Relaxed structures from a DFT study of an adatom of O on free-standing monolayer SnSe (puckered)

They can include metastable forms and reference structures, such as a clean host or a free molecule. Learned potentials proposed many of the starting structures, and made any amorphous part.

A slab (OSe50Sn50, charge +2), relaxed in HSE06:
101
Lattice="20.9809 0 0 0 22.5508 0 0 0 19" pbc="T T F"
Se 18.825 2.865 7.584
Sn 16.582 4.76 7.84
Sn 0.155 4.629 7.871
Se 2.213 20.551 7.94
Sn 16.753 9.165 8.048
Sn 20.923 17.915 8.004
Sn 12.487 4.577 8.09
Sn 0.013 9.121 8.069
Sn 0.025 13.532 8.132
Sn 4.323 22.545 8.108
Sn 12.641 0.023 8.229
Sn 16.828 0.049 8.158
Sn 4.194 4.498 8.243
Sn 8.374 4.493 8.16
Se 14.661 7.214 8.249
Se 18.864 7.276 8.214
Sn 4.235 9.022 8.174
Sn 8.347 9.072 8.189
Sn 12.493 9.115 8.185
Sn 4.21 13.568 8.201
Sn 16.749 13.558 8.156
Sn 4.264 18.079 8.205
Sn 8.489 22.53 8.194
Se 14.65 2.785 8.27
Se 2.088 7.158 8.307
Se 18.893 11.683 8.317
Sn 8.383 13.561 8.329
Sn 12.573 13.617 8.25
Sn 12.607 18.038 8.285
Sn 8.434 18.09 8.321
Sn 16.789 18.076 8.268
Se 6.293 2.627 8.388
Se 10.497 2.631 8.403
Se 6.302 7.157 8.412
Se 10.445 7.225 8.381
Se 2.142 11.674 8.381
Se 6.279 11.662 8.441
Se 10.5 11.664 8.448
Se 14.652 11.687 8.403
Se 18.855 16.098 8.365
Se 2.126 16.21 8.386
Se 14.72 16.171 8.443
Se 6.382 20.641 8.378
Se 2.051 2.673 8.518
Se 10.532 16.156 8.503
Se 10.58 20.678 8.478
Se 14.784 20.743 8.547
Se 6.349 16.172 8.554
Se 18.887 20.79 8.589
Sn 20.947 0.21 8.854
Sn 18.738 2.859 10.114
Sn 1.989 19.985 10.379
O 20.348 1.692 10.451
Se 16.964 4.83 10.585
Se 20.658 4.835 10.587
Se 16.788 9.454 10.737
Se 20.957 18.349 10.722
Se 4.293 0.265 10.761
Se 17.079 0.906 10.776
Se 8.388 4.878 10.825
Se 12.549 5.013 10.774
Se 20.961 9.426 10.752
Se 0.02 13.873 10.814
Se 16.8 13.878 10.845
Se 8.439 0.369 10.873
Se 12.701 0.498 10.874
Se 4.198 4.969 10.897
Sn 14.479 7.002 10.904
Sn 18.822 7.009 10.872
Se 4.115 9.306 10.879
Se 12.66 9.322 10.895
Se 8.379 9.457 10.887
Se 4.197 13.912 10.882
Se 12.599 13.931 10.924
Se 16.825 18.365 10.941
Sn 14.675 2.513 10.968
Sn 2.273 6.962 10.969
Sn 2.06 11.289 11.048
Sn 18.879 11.334 10.994
Se 8.397 13.857 11.028
Sn 18.862 15.717 11.038
Se 12.666 18.411 10.968
Se 8.45 18.456 10.962
Se 4.073 18.627 10.954
Sn 6.249 2.174 11.056
Sn 10.53 2.283 11.08
Sn 6.321 6.76 11.095
Sn 10.388 6.799 11.052
Sn 6.286 11.28 11.099
Sn 10.464 11.3 11.1
Sn 14.695 11.325 11.064
Sn 2.085 15.746 11.07
Sn 14.699 15.803 11.122
Sn 6.245 20.666 11.079
Sn 1.288 2.391 11.153
Sn 6.324 15.74 11.192
Sn 10.5 15.841 11.176
Sn 14.731 20.24 11.194
Sn 10.491 20.29 11.162
Sn 18.929 20.311 11.223
Se 0.793 21.927 11.416

A slab (OSe50Sn50), relaxed in HSE06:
101
Lattice="20.9809 0 0 0 22.5508 0 0 0 19" pbc="T T F"
Sn 12.629 13.417 7.543
Sn 16.871 8.988 7.627
Sn 16.791 13.509 7.566
Sn 20.965 13.569 7.587
Sn 4.121 13.661 7.624
Sn 8.267 13.721 7.612
Sn 8.488 17.997 7.633
Sn 12.634 18.029 7.601
Sn 16.745 18.019 7.562
Sn 20.965 0.048 7.748
Sn 12.546 0.097 7.736
Sn 16.708 0.091 7.711
Sn 0.272 4.44 7.744
Sn 12.416 4.65 7.744
Sn 16.604 4.767 7.704
Sn 0.078 9.067 7.665
Sn 4.226 9.069 7.659
Sn 8.223 9.067 7.685
Sn 12.374 9.153 7.675
Se 14.69 16.114 7.732
Sn 20.879 18.134 7.666
Sn 4.081 18.202 7.656
Sn 8.396 0.017 7.773
Se 19.191 2.445 7.771
Sn 8.233 4.505 7.842
Se 10.672 11.392 7.79
Se 14.74 11.594 7.768
Se 2.088 11.71 7.825
Se 18.916 11.656 7.781
Se 6.222 11.835 7.811
Se 6.53 15.968 7.786
Se 10.61 16.15 7.771
Se 18.842 16.171 7.781
Se 2.004 16.304 7.812
Se 14.574 2.843 7.93
Se 14.901 6.942 7.892
Se 2.187 7.224 7.924
Se 10.324 7.236 7.913
Se 18.972 7.172 7.882
Se 2.298 20.402 7.904
Se 6.379 20.653 7.917
Se 10.535 20.724 7.892
Se 14.678 20.792 7.909
Se 18.759 20.797 7.881
Sn 4.238 22.48 7.912
Se 10.421 2.704 7.999
Sn 4.036 4.325 8.037
Se 6.229 7.133 8.001
Se 6.218 2.561 8.122
Se 1.976 2.544 8.655
Sn 18.403 2.538 10.171
Se 12.649 13.861 10.191
Se 16.785 13.875 10.23
Se 20.954 13.969 10.247
Se 16.71 18.342 10.221
Se 0.133 5.19 10.334
Se 12.776 9.209 10.342
Se 0.009 9.473 10.33
Se 16.84 9.463 10.276
Se 4.205 9.559 10.31
Se 8.286 9.591 10.329
Se 8.618 13.741 10.275
Se 4.113 14.066 10.289
Se 4.425 18.184 10.314
Se 8.525 18.324 10.283
Se 12.647 18.383 10.285
Se 20.826 18.442 10.341
Se 12.572 0.474 10.406
Se 16.72 0.617 10.445
Se 17.071 4.719 10.426
Se 12.462 5.084 10.412
Sn 14.733 11.283 10.447
Sn 10.571 15.745 10.446
Sn 14.7 15.762 10.411
Se 0.121 22.345 10.388
Se 8.433 0.324 10.46
Se 8.325 4.934 10.488
Sn 14.477 7.029 10.547
Sn 2.098 11.397 10.495
Sn 18.888 11.37 10.462
Sn 6.233 11.479 10.491
Sn 10.343 11.477 10.46
Sn 18.834 15.815 10.452
Sn 2.008 15.904 10.479
Sn 6.202 15.976 10.459
Sn 10.495 20.226 10.54
Sn 14.683 20.206 10.536
Se 4.316 0.039 10.57
Sn 14.462 2.488 10.591
Se 4.204 4.984 10.618
Sn 10.305 6.897 10.593
Sn 2.226 6.97 10.619
Sn 19.04 6.958 10.552
Sn 2.003 20.331 10.586
Sn 6.287 20.305 10.601
Sn 18.799 20.335 10.557
Sn 10.413 2.286 10.656
Sn 6.245 6.828 10.687
Sn 6.199 2.03 10.772
Sn 0.869 2.314 11.364
O 19.822 2.487 11.457

A slab (OSe50Sn50), relaxed in HSE06:
101
Lattice="20.9809 0 0 0 22.5508 0 0 0 19" pbc="T T F"
Sn 12.576 13.533 7.503
Sn 16.77 13.524 7.513
Sn 0.019 13.553 7.538
Sn 8.433 13.561 7.534
Sn 12.6 18.044 7.541
Sn 16.775 18.027 7.517
Sn 8.354 8.983 7.627
Sn 12.555 9.013 7.617
Sn 4.26 9.065 7.6
Sn 16.792 9.057 7.597
Sn 4.239 13.575 7.558
Sn 0.012 18.043 7.571
Sn 4.246 18.082 7.602
Sn 8.426 18.114 7.599
Sn 0.109 22.467 7.615
Sn 8.378 0.071 7.729
Sn 12.561 0.13 7.715
Sn 0.172 4.512 7.724
Sn 12.532 4.567 7.698
Sn 16.745 4.678 7.732
Sn 0.031 9.084 7.656
Se 10.489 11.648 7.737
Se 14.68 11.651 7.726
Se 18.897 11.673 7.74
Se 14.67 16.15 7.689
Se 2.129 16.195 7.746
Se 10.531 16.198 7.71
Se 18.88 16.171 7.716
Sn 16.745 22.544 7.677
Se 18.933 2.739 7.845
Sn 8.271 4.519 7.797
Se 2.133 11.704 7.761
Se 6.346 11.709 7.759
Se 6.34 16.214 7.757
Se 2.142 20.616 7.833
Se 18.846 20.679 7.808
Se 10.515 20.778 7.849
Se 14.681 20.758 7.849
Sn 4.206 0.06 7.863
Se 10.451 2.682 7.936
Se 14.711 2.74 7.891
Se 6.278 7.125 7.928
Se 10.47 7.114 7.865
Se 14.693 7.145 7.853
Se 18.895 7.228 7.925
Se 2.175 7.257 7.907
Se 6.303 20.724 7.855
Sn 3.97 4.387 8.008
Se 6.194 2.628 8.08
Se 1.881 2.635 8.692
Sn 18.961 1.665 10.148
Se 16.765 9.493 10.25
Se 0.009 13.939 10.201
Se 12.581 13.92 10.157
Se 16.776 13.915 10.172
Se 4.24 13.963 10.221
Se 8.432 13.963 10.197
Se 16.733 18.333 10.183
Se 20.969 18.348 10.246
Se 8.467 18.397 10.246
Se 12.614 18.403 10.223
Se 20.94 0.025 10.305
Se 0.078 5.361 10.293
Se 12.585 9.448 10.257
Se 0.018 9.531 10.302
Se 4.258 9.547 10.252
Se 8.423 9.462 10.271
Se 4.229 18.406 10.283
Se 8.413 0.358 10.414
Se 16.76 0.432 10.441
Se 12.618 0.496 10.38
Se 8.375 4.939 10.444
Se 12.594 4.928 10.372
Se 16.796 4.991 10.377
Sn 10.509 11.341 10.416
Sn 2.132 11.403 10.439
Sn 6.363 11.383 10.434
Sn 14.649 11.364 10.404
Sn 18.873 11.383 10.419
Sn 2.119 15.81 10.41
Sn 6.351 15.841 10.421
Sn 14.676 15.786 10.364
Sn 18.868 15.796 10.385
Sn 10.495 15.854 10.388
Se 4.278 0.139 10.518
Sn 10.435 6.819 10.54
Sn 14.694 6.841 10.535
Sn 2.136 20.201 10.492
Sn 14.683 20.195 10.481
Sn 18.896 20.199 10.48
Sn 10.474 20.271 10.495
Sn 6.216 20.449 10.545
Sn 10.46 2.298 10.599
Sn 14.571 2.502 10.552
Se 4.198 5.048 10.581
Sn 6.291 6.853 10.619
Sn 18.784 6.988 10.599
Sn 2.238 7.07 10.6
Sn 6.211 2.099 10.723
Sn 0.839 2.877 11.432
O 19.766 2.778 11.497

A slab (OSe50Sn50, charge -1, net moment 1 μB), relaxed in HSE06:
101
Lattice="20.9809 0 0 0 22.5508 0 0 0 19" pbc="T T F"
Sn 8.415 13.539 7.094
Sn 12.561 13.541 7.095
Se 10.489 16.151 7.141
Sn -0.001 13.573 7.204
Sn 4.217 13.552 7.158
Sn 16.759 13.555 7.158
Sn 8.391 18.077 7.158
Sn 12.585 18.075 7.156
Sn 8.371 8.913 7.321
Sn 12.606 8.913 7.321
Sn 4.21 9.008 7.335
Sn 16.766 9.011 7.336
Se 10.488 11.635 7.269
Se 6.302 11.665 7.295
Se 14.675 11.668 7.293
Se 6.283 16.216 7.267
Se 14.693 16.215 7.267
Sn 4.195 18.143 7.307
Sn 16.783 18.142 7.307
Sn 20.979 9.044 7.375
Se 2.099 11.691 7.366
Se 18.878 11.693 7.365
Se 2.099 16.242 7.388
Se 18.878 16.243 7.387
Sn -0.001 18.148 7.376
Sn 8.386 0.097 7.52
Sn 12.593 0.097 7.521
Se 6.33 20.713 7.529
Se 14.651 20.715 7.528
Se 10.49 20.785 7.519
Sn 4.187 0.027 7.639
Sn 16.793 0.028 7.64
Sn 8.311 4.508 7.634
Sn 12.667 4.507 7.635
Se 10.489 7.047 7.614
Se 2.114 7.208 7.628
Se 18.862 7.211 7.628
Se 10.49 2.668 7.747
Se 6.262 7.077 7.651
Se 14.716 7.078 7.652
Se 2.084 20.696 7.697
Se 18.893 20.695 7.696
Sn -0.002 0.119 7.848
Sn -0.001 4.363 7.824
Sn 3.981 4.402 7.846
Sn 16.998 4.401 7.849
Se 6.195 2.633 7.882
Se 14.785 2.632 7.882
Se 1.978 2.586 8.54
Se 19.001 2.587 8.541
Se 4.232 13.945 9.82
Se 8.412 13.936 9.751
Se 12.565 13.936 9.752
Se 16.744 13.948 9.821
Sn 10.487 15.908 9.821
Se 8.46 18.272 9.823
Se 12.519 18.273 9.821
Se 8.413 9.501 9.931
Se 12.565 9.503 9.931
Se 20.979 13.961 9.868
Sn 6.337 15.846 9.933
Sn 14.64 15.848 9.933
Se 4.249 9.567 9.968
Se 16.727 9.57 9.968
Se 20.978 9.59 10.014
Sn 2.137 11.441 10.046
Sn 6.354 11.428 9.976
Sn 10.489 11.396 9.953
Sn 14.623 11.431 9.975
Sn 18.839 11.443 10.046
Sn 2.122 15.832 10.038
Sn 18.856 15.833 10.037
Se 4.271 18.335 9.98
Se 16.707 18.333 9.979
Se -0.001 18.316 10.064
Sn 10.489 20.141 10.137
Se 8.428 0.343 10.207
Se 12.551 0.344 10.208
Sn 6.255 20.343 10.206
Sn 14.723 20.34 10.205
Se 4.38 0.023 10.289
Se 16.599 0.023 10.291
Se 8.381 4.943 10.271
Se 12.598 4.942 10.272
Se 20.977 5.38 10.301
Sn 10.489 6.806 10.307
Sn 2.103 7.084 10.333
Sn 18.872 7.086 10.334
Sn 2.11 20.21 10.339
Sn 18.872 20.21 10.338
Sn 10.49 2.267 10.399
Se 4.167 5.094 10.41
Se 16.811 5.094 10.412
Sn 6.276 6.871 10.351
Sn 14.701 6.87 10.352
Sn 6.249 2.071 10.513
Sn 14.73 2.072 10.514
Se -0.002 22.46 10.514
Sn 1.769 2.078 11.34
Sn 19.218 2.075 11.339
O 0.002 2.782 11.906

A slab (OSe50Sn50, charge -1, net moment 1 μB), relaxed in HSE06:
101
Lattice="20.9809 0 0 0 22.5508 0 0 0 19" pbc="T T F"
Sn 12.647 13.424 7.428
Sn 16.81 13.52 7.465
Sn 0.004 13.584 7.488
Sn 4.152 13.655 7.491
Sn 8.285 13.702 7.484
Sn 8.49 17.961 7.478
Sn 12.629 18.012 7.468
Sn 16.765 18.06 7.484
Sn 4.093 18.23 7.548
Sn 12.558 0.07 7.631
Sn 8.269 9.044 7.578
Sn 16.891 8.978 7.554
Sn 0.09 9.06 7.579
Sn 4.227 9.051 7.558
Sn 12.412 9.155 7.577
Se 10.678 11.421 7.643
Se 6.528 15.967 7.639
Se 10.599 16.098 7.604
Se 14.716 16.135 7.609
Sn 20.906 18.159 7.567
Sn 8.409 0.034 7.672
Sn 16.701 0.053 7.734
Sn 20.913 0.153 7.718
Sn 0.194 4.344 7.694
Sn 8.268 4.507 7.749
Sn 12.514 4.613 7.72
Se 14.767 11.6 7.661
Se 2.107 11.728 7.704
Se 18.933 11.669 7.675
Se 6.236 11.804 7.677
Se 18.864 16.198 7.672
Se 2.031 16.307 7.682
Se 14.639 20.715 7.743
Sn 16.676 4.775 7.775
Se 14.895 6.965 7.785
Se 2.186 7.211 7.829
Se 10.38 7.215 7.814
Se 18.994 7.184 7.848
Se 2.311 20.42 7.807
Se 6.4 20.662 7.795
Se 10.533 20.727 7.762
Se 18.788 20.781 7.813
Sn 4.241 22.487 7.81
Se 19.148 2.422 7.911
Se 10.459 2.702 7.904
Se 14.664 2.806 7.944
Sn 4.021 4.325 7.923
Se 6.255 7.128 7.877
Se 6.234 2.579 8.01
Se 2.008 2.521 8.565
Se 8.616 13.737 10.137
Se 12.669 13.867 10.071
Se 16.807 13.901 10.12
Se 20.976 13.983 10.145
Se 4.15 14.066 10.149
Se 8.532 18.291 10.124
Se 12.618 18.324 10.135
Se 16.721 18.368 10.142
Se 12.767 9.261 10.227
Se 0.057 9.522 10.228
Se 4.225 9.55 10.201
Se 16.858 9.463 10.198
Se 8.321 9.578 10.212
Se 4.451 18.186 10.201
Se 20.88 18.426 10.237
Se 12.557 0.412 10.309
Se 0.133 5.165 10.271
Sn 14.733 11.287 10.337
Sn 10.38 11.469 10.315
Sn 10.575 15.761 10.286
Sn 14.71 15.782 10.285
Sn 18.857 15.836 10.336
Sn 2.044 15.915 10.345
Sn 6.238 15.967 10.314
Se 0.144 22.355 10.347
Se 8.452 0.336 10.356
Sn 18.325 2.492 10.434
Se 8.362 4.935 10.391
Se 12.521 5.066 10.372
Sn 2.131 11.413 10.375
Sn 18.917 11.378 10.352
Sn 6.262 11.467 10.354
Sn 10.513 20.172 10.401
Sn 14.688 20.248 10.392
Se 4.356 0.031 10.467
Se 16.581 0.252 10.451
Se 4.221 4.987 10.505
Se 16.989 4.962 10.465
Sn 2.209 6.947 10.519
Sn 10.378 6.88 10.494
Sn 19.01 6.944 10.53
Sn 14.554 7.02 10.452
Sn 2.021 20.345 10.485
Sn 6.306 20.306 10.472
Sn 18.831 20.336 10.48
Sn 10.445 2.282 10.551
Sn 14.557 2.28 10.576
Sn 6.264 6.825 10.56
Sn 6.224 2.042 10.653
Sn 0.924 2.337 11.327
O 19.908 2.483 11.572

A slab (OSe50Sn50, charge -1, net moment 1 μB), relaxed in HSE06:
101
Lattice="20.9809 0 0 0 22.5508 0 0 0 19" pbc="T T F"
Sn 12.59 13.565 7.347
Sn 0.18 4.454 7.444
Sn 8.397 9.005 7.436
Sn 16.809 9.038 7.438
Sn 0.035 9.075 7.446
Sn 4.277 9.098 7.396
Sn 0.009 13.586 7.383
Sn 4.226 13.599 7.383
Sn 8.435 13.592 7.363
Sn 16.776 13.554 7.364
Sn 12.577 18.042 7.363
Sn 8.384 18.114 7.409
Sn 16.777 18.083 7.393
Sn 0.007 0.059 7.538
Sn 8.366 0.062 7.533
Sn 12.548 0.078 7.508
Sn 12.603 9.009 7.462
Se 10.488 16.179 7.499
Se 14.679 16.18 7.525
Sn 4.196 18.147 7.458
Sn 20.976 18.117 7.45
Sn 8.322 4.535 7.591
Sn 12.619 4.532 7.562
Sn 16.851 4.568 7.567
Se 2.192 7.282 7.642
Se 2.114 11.722 7.564
Se 6.332 11.733 7.557
Se 10.5 11.685 7.558
Se 14.696 11.675 7.558
Se 18.899 11.702 7.566
Se 2.108 16.24 7.584
Se 6.277 16.245 7.565
Se 18.884 16.221 7.567
Se 10.484 20.747 7.647
Se 14.637 20.706 7.596
Sn 16.734 22.533 7.623
Sn 4.155 0.104 7.669
Se 10.483 2.694 7.739
Sn 4.014 4.385 7.718
Se 10.502 7.128 7.677
Se 14.713 7.148 7.699
Se 6.308 7.16 7.698
Se 18.902 7.203 7.709
Se 2.078 20.726 7.701
Se 6.292 20.739 7.663
Se 18.837 20.677 7.683
Se 6.232 2.644 7.837
Se 14.743 2.668 7.771
Se 18.986 2.754 7.789
Se 1.968 2.6 8.344
Se 0.148 5.261 10.016
Se 4.26 9.554 10.049
Se 12.584 13.946 9.995
Se 16.785 13.945 10.02
Se 0.005 13.971 10.044
Se 4.214 13.973 10.041
Se 8.399 13.986 10.019
Se 12.556 18.362 10.027
Se 0.024 9.521 10.093
Se 8.428 9.49 10.075
Se 12.6 9.466 10.101
Se 16.79 9.491 10.085
Se 8.422 18.377 10.056
Se 16.717 18.383 10.056
Se 20.972 18.403 10.121
Se 4.181 18.477 10.128
Se 20.795 0.18 10.196
Se 8.414 0.391 10.21
Se 12.56 0.41 10.182
Se 8.396 4.947 10.236
Se 12.615 4.938 10.22
Se 16.861 4.934 10.222
Sn 2.138 11.396 10.234
Sn 6.363 11.403 10.227
Sn 10.516 11.361 10.23
Sn 14.682 11.367 10.231
Sn 18.885 11.371 10.237
Sn 2.107 15.847 10.24
Sn 14.668 15.818 10.195
Sn 18.871 15.831 10.226
Sn 6.324 15.864 10.226
Sn 10.487 15.898 10.181
Se 16.568 0.134 10.343
Se 4.291 0.192 10.323
Se 4.22 5.039 10.3
Sn 2.228 7.028 10.327
Sn 10.459 20.223 10.292
Sn 14.671 20.272 10.256
Sn 18.866 20.269 10.347
Sn 6.183 20.474 10.346
Sn 18.748 2.037 10.38
Sn 14.634 2.241 10.42
Sn 10.468 2.297 10.393
Sn 10.49 6.812 10.35
Sn 14.74 6.799 10.368
Sn 6.3 6.851 10.38
Sn 18.906 6.895 10.381
Sn 2.07 20.323 10.354
Sn 6.23 2.153 10.487
Sn 1.01 2.654 11.214
O 20.019 2.844 11.653

A slab (OSe50Sn50), relaxed in HSE06:
101
Lattice="20.9809 0 0 0 22.5508 0 0 0 19" pbc="T T F"
Sn 20.898 17.944 7.665
Se 2.171 20.624 7.693
Sn 4.263 0.02 7.843
Sn 16.702 4.644 7.818
Sn 0.014 9.049 7.822
Sn 4.224 9.024 7.825
Sn 8.369 9.012 7.827
Sn 12.498 9.116 7.814
Sn 16.722 9.093 7.811
Sn 0.01 13.517 7.769
Sn 4.224 13.546 7.77
Sn 16.755 13.531 7.784
Sn 8.369 13.637 7.838
Sn 12.55 13.619 7.836
Sn 4.221 18.126 7.799
Sn 8.469 0.024 7.866
Sn 12.656 0.031 7.924
Sn 8.383 4.52 7.883
Sn 12.596 4.508 7.877
Sn 20.955 4.564 7.908
Sn 8.433 18.104 7.884
Sn 12.64 18.077 7.863
Sn 16.815 18.154 7.937
Sn 16.886 0.006 7.982
Sn 4.134 4.49 8.004
Se 18.876 7.2 8.023
Se 14.586 7.269 8.007
Se 2.125 11.67 7.98
Se 6.318 11.708 8.004
Se 14.672 11.662 7.991
Se 18.886 11.668 7.972
Se 10.443 11.763 8.009
Se 18.84 16.12 7.965
Se 2.111 16.219 7.965
Se 6.298 16.241 8.049
Se 10.557 16.18 8.016
Se 14.748 16.222 8.03
Se 6.362 20.669 7.997
Se 10.506 2.628 8.076
Se 6.29 2.657 8.085
Se 14.707 2.676 8.128
Se 18.774 2.825 8.1
Se 6.292 7.123 8.068
Se 2.126 7.188 8.066
Se 10.47 7.172 8.053
Se 10.552 20.709 8.08
Se 14.748 20.694 8.13
Se 18.954 20.739 8.328
Se 2.032 2.642 8.36
Sn 0.027 0.304 8.905
Sn 1.972 19.912 10.105
Se 0.014 13.891 10.437
Se 4.212 13.925 10.433
Se 20.958 18.254 10.378
Se 4.339 0.251 10.494
Se 8.436 0.371 10.541
O 20.574 1.673 10.542
Se 8.397 4.903 10.542
Se 12.552 4.939 10.533
Se 16.66 5.136 10.479
Se 4.224 9.449 10.485
Se 0.011 9.46 10.479
Se 8.385 9.463 10.48
Se 12.517 9.513 10.482
Se 16.773 9.451 10.482
Se 12.602 13.933 10.496
Se 16.785 13.893 10.458
Se 8.371 14.005 10.522
Se 8.463 18.391 10.529
Se 12.639 18.413 10.54
Se 12.638 0.414 10.589
Se 16.858 0.438 10.632
Se 4.204 4.96 10.639
Se 0.002 5.076 10.583
Sn 18.879 11.322 10.646
Sn 2.099 15.748 10.636
Sn 18.853 15.724 10.626
Se 16.801 18.374 10.616
Se 4.109 18.579 10.556
Sn 6.274 2.191 10.74
Sn 10.537 2.291 10.74
Sn 6.307 6.793 10.75
Sn 10.452 6.791 10.722
Sn 2.163 6.899 10.745
Sn 14.557 6.925 10.681
Sn 18.721 7.003 10.688
Sn 2.12 11.323 10.653
Sn 6.307 11.33 10.672
Sn 10.439 11.374 10.676
Sn 14.604 11.372 10.657
Sn 6.303 15.82 10.691
Sn 14.68 15.809 10.691
Sn 10.465 15.924 10.691
Sn 10.496 20.252 10.745
Sn 6.235 20.661 10.689
Sn 14.725 2.272 10.793
Sn 18.745 2.635 10.822
Sn 14.731 20.297 10.785
Sn 18.916 20.247 10.937
Sn 1.432 2.568 11.039
Se 0.935 21.793 11.335

A slab (OSe50Sn50, charge -2), relaxed in HSE06:
101
Lattice="20.9809 0 0 0 22.5508 0 0 0 19" pbc="T T F"
Sn 8.384 13.532 7.107
Sn 12.547 13.508 7.097
Sn 16.757 13.539 7.176
Sn 0 13.578 7.226
Sn 4.208 13.566 7.184
Se 10.5 16.164 7.246
Sn 8.397 18.057 7.175
Sn 12.578 18.066 7.182
Sn 8.337 8.915 7.347
Sn 12.562 8.948 7.329
Se 10.475 11.621 7.32
Se 14.673 11.654 7.35
Se 6.314 16.184 7.301
Se 14.677 16.199 7.314
Sn 4.206 18.127 7.286
Sn 16.764 18.116 7.286
Sn 0.013 9.024 7.402
Sn 4.186 8.978 7.373
Sn 16.779 9.013 7.357
Se 2.095 11.707 7.417
Se 6.28 11.672 7.361
Se 18.883 11.693 7.407
Se 2.087 16.247 7.405
Se 18.864 16.235 7.409
Sn 20.967 18.15 7.376
Sn 8.368 0.103 7.534
Sn 12.59 0.099 7.526
Se 10.46 7.067 7.642
Se 6.31 20.749 7.58
Se 14.663 20.75 7.589
Se 10.488 20.798 7.553
Sn 4.165 0.038 7.687
Sn 16.809 0.049 7.683
Sn 8.284 4.5 7.662
Sn 12.643 4.524 7.653
Se 6.24 7.072 7.703
Se 14.69 7.124 7.659
Se 2.105 7.176 7.733
Se 18.883 7.215 7.715
Se 2.115 20.649 7.69
Se 18.869 20.684 7.732
Sn 0.032 0.049 7.763
Se 10.483 2.692 7.801
Sn 16.945 4.436 7.803
Se 6.176 2.635 7.949
Se 14.764 2.664 7.946
Sn 3.906 4.339 7.927
Sn 20.956 4.349 7.913
Se 18.909 2.603 8.551
Se 1.893 2.56 8.679
Se 8.406 13.938 9.738
Se 12.557 13.926 9.731
Se 16.743 13.943 9.822
Se 4.213 13.978 9.828
Se 8.445 18.3 9.825
Se 12.54 18.311 9.836
Se 8.385 9.517 9.945
Se 12.545 9.515 9.935
Se 20.972 13.981 9.876
Sn 10.461 15.861 9.932
Se 4.296 18.293 9.932
Se 0.005 9.606 10.022
Se 4.231 9.58 9.983
Se 16.732 9.584 9.973
Sn 6.331 11.438 10.046
Sn 10.454 11.415 10.006
Sn 14.611 11.431 10.035
Sn 14.626 15.822 9.98
Sn 6.303 15.892 9.98
Se 16.679 18.316 9.952
Sn 2.136 11.456 10.095
Sn 18.846 11.452 10.087
Sn 18.845 15.833 10.06
Sn 2.116 15.867 10.059
Se 20.948 18.312 10.055
Se 8.426 0.344 10.221
Se 12.549 0.346 10.217
Sn 10.473 20.15 10.162
Sn 6.212 20.308 10.243
Sn 14.689 20.283 10.237
Se 4.332 0.048 10.341
Se 16.638 0.075 10.348
Se 8.369 4.955 10.294
Se 12.583 4.997 10.283
Sn 10.461 6.833 10.332
Sn 14.643 6.963 10.346
Sn 10.472 2.258 10.436
Se 16.784 5.198 10.365
Se 20.975 5.344 10.4
Sn 6.266 6.867 10.398
Sn 2.115 7.058 10.435
Sn 18.883 7.12 10.411
Sn 18.829 20.187 10.366
Sn 2.014 20.286 10.364
Se 0.018 22.317 10.397
Se 4.168 5.084 10.466
Sn 6.223 2.048 10.566
Sn 14.702 2.069 10.56
Sn 18.55 2.537 11.287
Sn 1.303 1.987 11.432
O 20.42 2.532 11.903

A slab (OSe50Sn50, charge -2), relaxed in HSE06:
101
Lattice="20.9809 0 0 0 22.5508 0 0 0 19" pbc="T T F"
Sn 4.215 13.565 7.137
Sn 8.413 13.55 7.056
Sn 12.569 13.55 7.056
Sn 16.764 13.565 7.137
Sn 8.396 18.082 7.124
Sn 12.584 18.079 7.124
Sn -0.001 13.589 7.187
Se 10.488 16.171 7.191
Sn 8.369 8.937 7.287
Sn 12.612 8.936 7.287
Sn 4.201 9.013 7.301
Sn 16.777 9.013 7.302
Sn 20.979 9.039 7.349
Se 6.298 11.689 7.309
Se 10.49 11.662 7.274
Se 14.682 11.689 7.311
Se 6.276 16.237 7.274
Se 14.705 16.236 7.275
Sn 0 18.17 7.336
Sn 4.196 18.156 7.261
Sn 16.786 18.156 7.263
Se 2.096 11.714 7.365
Se 18.885 11.713 7.366
Se 2.096 16.265 7.379
Se 18.885 16.265 7.38
Sn 8.385 0.106 7.454
Sn 12.596 0.105 7.454
Se 6.321 20.742 7.505
Se 14.657 20.74 7.505
Se 10.49 20.798 7.484
Sn 16.8 0.048 7.585
Sn 4.179 0.05 7.59
Sn 8.309 4.523 7.578
Sn 12.672 4.523 7.578
Se 6.263 7.107 7.632
Se 10.49 7.08 7.579
Se 14.716 7.106 7.635
Se 2.114 7.219 7.649
Se 10.49 2.702 7.713
Se 18.864 7.22 7.651
Se 2.082 20.728 7.7
Se 18.9 20.727 7.698
Sn -0.001 0.147 7.788
Sn 3.964 4.403 7.817
Sn 17.015 4.399 7.82
Sn 20.976 4.357 7.837
Se 6.198 2.659 7.857
Se 14.782 2.659 7.858
Se 1.981 2.607 8.571
Se 18.997 2.602 8.577
Se 8.406 13.966 9.69
Se 12.573 13.966 9.69
Se 0 13.988 9.84
Se 4.225 13.973 9.784
Se 16.757 13.973 9.784
Se 8.444 18.314 9.772
Se 12.533 18.309 9.771
Se 8.416 9.527 9.887
Se 12.563 9.528 9.887
Se 4.249 9.592 9.917
Se 16.73 9.593 9.919
Sn 6.342 15.857 9.94
Sn 10.492 15.916 9.88
Sn 14.64 15.857 9.941
Se 4.266 18.368 9.926
Se 16.717 18.368 9.928
Se 0 9.613 9.971
Sn 6.354 11.443 9.991
Sn 10.491 11.417 9.959
Sn 14.627 11.444 9.994
Sn 2.139 11.453 10.044
Sn 18.841 11.452 10.045
Sn 2.124 15.849 10.026
Sn 18.856 15.85 10.027
Se 0.002 18.346 10.02
Se 8.434 0.363 10.14
Se 12.547 0.363 10.14
Sn 10.491 20.154 10.097
Se 4.381 0.061 10.237
Se 16.602 0.061 10.231
Se 8.383 4.972 10.213
Se 12.595 4.97 10.213
Sn 6.255 20.359 10.176
Sn 14.729 20.363 10.176
Se 20.979 5.391 10.299
Sn 10.491 6.83 10.266
Sn 6.281 6.891 10.325
Sn 14.698 6.89 10.328
Sn 2.111 20.224 10.329
Sn 18.87 20.225 10.328
Sn 10.491 2.28 10.351
Se 4.178 5.113 10.372
Se 16.8 5.114 10.375
Sn 2.109 7.094 10.352
Sn 18.868 7.095 10.354
Sn 6.258 2.085 10.475
Sn 14.725 2.083 10.475
Se 0.004 22.5 10.459
Sn 1.765 2.075 11.345
Sn 19.226 2.067 11.352
O 0.005 2.78 11.944
